Relaxed point defects in CaY2O4 (Fd-3m)

Each is one defect in a periodic cell, named by the atoms that it adds and removes. Nearby atoms may have rearranged, and its site needn't be the most stable one. Unless it was free, the lattice is the bulk crystal's, which may come from another functional.

One Ca vacancy (Ca7O32Y16, charge +1, atomic moments summing to 0.9 μB), loosely relaxed in r2SCAN:
55
Lattice="0 0 9.5997 0 -9.5997 0 9.5997 0 0" pbc="T T T"
O 7.145 -9.509 0.073
O 4.922 -7.415 0.081
O 2.315 -4.699 0.091
O 0.195 -2.533 0.082
Ca 5.992 -3.609 1.169
O 5.009 -9.5 2.192
O 7.086 -7.314 2.22
O 2.382 -7.014 2.246
O 0.184 -4.674 2.247
O 2.328 -2.519 2.189
Y 4.923 -7.221 2.328
Y 7.304 -9.595 2.394
O 2.537 -8.349 2.443
Y 2.411 -4.696 2.41
Y 0.008 -2.375 2.358
O 4.654 -4.984 2.475
O 7.327 -2.295 2.47
O 9.434 -0.232 2.627
Ca 8.46 -6.022 3.549
Ca 3.622 -1.151 3.508
O 4.625 -7.135 4.569
O 2.507 -4.995 4.616
Y 2.368 -7.265 4.723
Y 7.185 -2.442 4.736
O 9.453 -2.332 4.659
O 7.288 -0.161 4.666
Y 4.797 -4.856 4.777
Y 9.558 -0.047 4.786
O 2.279 -9.566 4.946
O 0.145 -7.375 4.876
O 7.051 -4.72 4.871
O 4.875 -2.565 4.878
Ca 5.979 -8.408 5.963
Ca 1.199 -3.623 5.96
O 2.316 -7.378 6.969
O 4.897 -4.697 7.039
O 7.042 -2.534 7.031
Y 2.41 -0.025 7.018
O 0.192 -9.497 7.09
Y 4.799 -2.43 7.139
Y 0.016 -7.208 7.173
Y 7.214 -4.817 7.152
O 7.316 -7.092 7.261
O 9.48 -4.916 7.277
O 2.504 -2.25 7.333
O 4.634 -0.133 7.349
Ca 8.469 -1.246 8.347
Ca 3.605 -6.085 8.37
O 9.41 -6.992 9.33
O 7.305 -4.915 9.429
O 4.622 -2.24 9.448
Y 7.28 -7.192 9.535
Y 2.406 -2.602 9.524
Y 9.585 -4.854 9.582
Y 5.046 -0.043 9.559

One Ca vacancy (Ca7O32Y16, charge +3, atomic moments summing to 0.9 μB), loosely relaxed in r2SCAN:
55
Lattice="0 0 9.5997 0 -9.5997 0 9.5997 0 0" pbc="T T T"
Y 4.674 0 0.01
O 6.979 -9.466 0.108
Y 0.027 -4.793 0.056
O 9.434 -7.411 0.233
O 4.853 -7.297 0.216
O 2.266 -4.739 0.243
O 0.097 -2.609 0.152
O 0.604 -8.22 1.134
Ca 6.025 -3.606 1.185
O 9.465 -9.043 1.911
O 4.887 -9.408 2.313
O 7.045 -7.304 2.285
O 0.183 -4.672 2.342
O 2.255 -2.461 2.292
Y 7.055 -0.008 2.342
Y 9.585 -2.509 2.391
Y 4.945 -7.156 2.456
O 4.662 -4.943 2.544
Y 2.476 -4.561 2.45
O 7.388 -2.207 2.48
Ca 8.426 -6.024 3.63
Ca 3.6 -1.163 3.642
O 2.534 -4.982 4.646
O 9.52 -2.191 4.592
O 7.415 -0.071 4.56
O 4.647 -7.084 4.667
Y 4.853 -4.779 4.848
Y 7.218 -2.376 4.8
Y 0.031 -9.576 4.888
O 2.264 -9.382 4.865
O 7.126 -4.661 4.93
O 4.969 -2.526 4.913
O 0.174 -7.302 5.001
Y 2.45 -7.172 5.066
Ca 6.025 -8.432 5.994
Ca 1.171 -3.629 5.993
O 0.101 -9.507 7.037
O 4.987 -4.703 7.095
O 7.131 -2.531 7.058
O 2.262 -7.344 7.165
Y 9.586 -7.257 7.201
Y 7.251 -4.791 7.214
Y 4.839 -2.406 7.217
Y 2.411 -0.07 7.212
O 2.539 -2.333 7.285
O 4.673 -0.131 7.313
O 7.366 -7.109 7.367
O 9.541 -5.035 7.432
Ca 3.592 -5.963 8.453
Ca 8.382 -1.197 8.453
O 2.517 -0.234 9.377
O 7.39 -5.009 9.512
O 4.663 -2.296 9.492
Y 7.024 -7.223 9.568
Y 2.389 -2.403 9.551
